Relaxed point defects in CaCu3Ru4O12 (Im-3)

Each is one defect in a periodic cell, named by the atoms that it adds and removes. Nearby atoms may have rearranged, and its site needn't be the most stable one. Unless it was free, the lattice is the bulk crystal's, which may come from another functional.

One O vacancy (Ca4Cu12O47Ru16), relaxed in PBEsol:
79
Lattice="7.358 7.358 0 0 -7.358 7.358 7.358 0 -7.358" pbc="T T T"
Cu 11.037 3.687 -7.351
O 11.048 2.453 -5.91
O 11.038 4.955 -5.941
Ru 9.183 1.808 -5.492
Ru 12.886 5.54 -5.53
O 7.358 -1.091 -5.218
O 8.749 3.659 -4.976
O 13.314 3.696 -4.962
Cu 7.358 0.2 -3.87
Cu 3.701 -0.004 -3.668
Cu 11.015 -0.004 -3.668
O 9.694 1.367 -3.667
O 12.26 1.447 -3.666
Cu 7.358 3.652 -3.691
Ca 11.062 3.695 -3.696
O 9.773 5.946 -3.682
O 12.339 5.945 -3.682
O 7.358 1.369 -2.379
O 8.797 3.687 -2.428
O 13.315 3.676 -2.398
O 7.358 -1.212 -2.283
Ru 5.55 -1.836 -1.843
Ru 9.166 -1.836 -1.843
Ru 5.515 1.847 -1.839
Ru 9.201 1.847 -1.839
Ru 12.878 1.84 -1.825
Ru 9.212 5.513 -1.846
O 11.038 2.399 -1.383
O 11.053 4.956 -1.416
O 2.277 -0.002 -1.279
O 5.124 0.003 -1.253
O 9.592 0.003 -1.253
O 12.439 -0.002 -1.279
O 6.104 -5.142 0.03
O 8.612 -5.142 0.03
Cu 3.679 -3.671 0.007
Cu 7.358 -3.703 0.02
O 6.086 -2.281 -0.002
O 8.63 -2.281 -0.002
Cu 3.685 -0.002 0.005
Ca 7.358 0.01 -0.015
Cu 11.031 -0.002 0.005
O 6.093 2.253 -0.003
O 8.624 2.253 -0.003
Cu 7.358 3.672 0.004
O 6.076 5.085 -0.009
O 8.641 5.085 -0.009
O 2.256 0.006 1.276
O 5.075 -0.006 1.299
O 9.641 -0.006 1.299
O 12.46 0.006 1.276
O 3.668 -4.905 1.448
O 3.678 -2.403 1.417
Ru 1.83 -1.818 1.828
Ru 5.527 -1.849 1.842
Ru 9.189 -1.849 1.842
Ru 5.534 -5.55 1.866
Ru 5.518 1.83 1.852
Ru 9.199 1.83 1.852
O 7.358 -1.255 2.254
O 7.358 1.288 2.262
O 1.402 -3.662 2.397
O 5.967 -3.699 2.382
O 5.022 -5.991 3.691
O 2.456 -5.911 3.692
Ca 3.654 -3.663 3.662
O 2.377 -1.413 3.676
O 4.943 -1.412 3.676
Cu 7.358 0.002 3.678
Cu 7.358 3.679 3.675
O 5.919 -3.671 4.93
O 1.401 -3.682 4.96
O 7.358 -1.283 5.082
O 7.358 1.277 5.079
Ru 1.838 -5.518 5.534
Ru 5.504 -1.845 5.512
O 3.663 -2.402 5.942
O 3.678 -4.959 5.975
Ca 7.358 -0.034 7.277
